Relaxed structures: MgTiO3

In MgTiO3, one Ti atom in 8 was replaced by Sc or Ga. All runs used one cell of 40 atoms, in which the atoms and the lattice relaxed.

Sc substituting for Ti in MgTiO3 (R3c), 1 in 8, spin-polarized, relaxed in r2SCAN:
{"group": "R3", "cell": {"a": 10.179, "c": 13.816}, "sites": [["Mg", "3a", 0, 0, 0.498], ["Mg", "3a", 0, 0, 0.9994], ["Mg", "9b", 0.0016, 0.501, 0.9984], ["Mg", "9b", 0.1662, 0.3353, 0.8326], ["O", "9b", 0.0191, 0.3475, 0.727], ["O", "9b", 0.0204, 0.6733, 0.2233], ["O", "9b", 0.0225, 0.1732, 0.2258], ["O", "9b", 0.0251, 0.8374, 0.722], ["O", "9b", 0.153, 0.6713, 0.7263], ["O", "9b", 0.1537, 0.4798, 0.226], ["O", "9b", 0.1598, 0.1444, 0.3916], ["O", "9b", 0.163, 0.0126, 0.8962], ["Sc", "3a", 0, 0, 0.791], ["Ti", "3a", 0, 0, 0.285], ["Ti", "9b", 0.0042, 0.5047, 0.2857], ["Ti", "9b", 0.166, 0.8321, 0.1183]]}

Sc substituting for Ti in MgTiO3 (R3c), 1 in 8, spin-polarized, relaxed in PBEsol:
{"group": "R3", "cell": {"a": 10.179, "c": 13.768}, "sites": [["Mg", "3a", 0, 0, 0.4987], ["Mg", "3a", 0, 0, 0.9998], ["Mg", "9b", 0.0015, 0.5011, 0.9995], ["Mg", "9b", 0.1665, 0.3347, 0.8332], ["O", "9b", 0.0203, 0.3482, 0.7265], ["O", "9b", 0.022, 0.6737, 0.223], ["O", "9b", 0.023, 0.1731, 0.2254], ["O", "9b", 0.026, 0.8385, 0.7222], ["O", "9b", 0.152, 0.6705, 0.7258], ["O", "9b", 0.1524, 0.4786, 0.2253], ["O", "9b", 0.16, 0.1432, 0.3911], ["O", "9b", 0.1633, 0.0141, 0.896], ["Sc", "3a", 0, 0, 0.7899], ["Ti", "3a", 0, 0, 0.2851], ["Ti", "9b", 0.0051, 0.5052, 0.2865], ["Ti", "9b", 0.166, 0.8324, 0.1187]]}

Ga substituting for Ti in MgTiO3 (R3c), 1 in 8, spin-polarized, relaxed in r2SCAN:
{"group": "R3", "cell": {"a": 10.133, "c": 13.744}, "sites": [["Ga", "3a", 0, 0, 0.7925], ["Mg", "3a", 0, 0, 0.4989], ["Mg", "3a", 0, 0, 0.9981], ["Mg", "9b", 0.0018, 0.4991, 0.499], ["Mg", "9b", 0.1665, 0.3342, 0.3329], ["O", "9b", 0.0203, 0.6734, 0.2248], ["O", "9b", 0.0205, 0.3491, 0.7255], ["O", "9b", 0.0215, 0.1735, 0.2254], ["O", "9b", 0.0228, 0.8456, 0.7246], ["O", "9b", 0.1521, 0.6739, 0.7258], ["O", "9b", 0.1529, 0.4793, 0.2257], ["O", "9b", 0.1597, 0.1456, 0.3921], ["O", "9b", 0.1607, 0.0155, 0.8928], ["Ti", "3a", 0, 0, 0.2849], ["Ti", "9b", 0.0018, 0.5022, 0.2856], ["Ti", "9b", 0.166, 0.8323, 0.1187]]}

Ga substituting for Ti in MgTiO3 (R3c), 1 in 8, spin-polarized, relaxed in PBEsol:
{"group": "R3", "cell": {"a": 10.139, "c": 13.689}, "sites": [["Ga", "3a", 0, 0, 0.7902], ["Mg", "3a", 0, 0, 0.4994], ["Mg", "3a", 0, 0, 0.998], ["Mg", "9b", 0.0026, 0.5002, 0.4999], ["Mg", "9b", 0.1666, 0.3341, 0.3341], ["O", "9b", 0.0218, 0.3501, 0.7252], ["O", "9b", 0.022, 0.1734, 0.2252], ["O", "9b", 0.0221, 0.6743, 0.2245], ["O", "9b", 0.0243, 0.8455, 0.7242], ["O", "9b", 0.1513, 0.6729, 0.7253], ["O", "9b", 0.1515, 0.4783, 0.2251], ["O", "9b", 0.1599, 0.1443, 0.3917], ["O", "9b", 0.1615, 0.0174, 0.8924], ["Ti", "3a", 0, 0, 0.2852], ["Ti", "9b", 0.0002, 0.501, 0.7858], ["Ti", "9b", 0.0032, 0.5037, 0.2866]]}
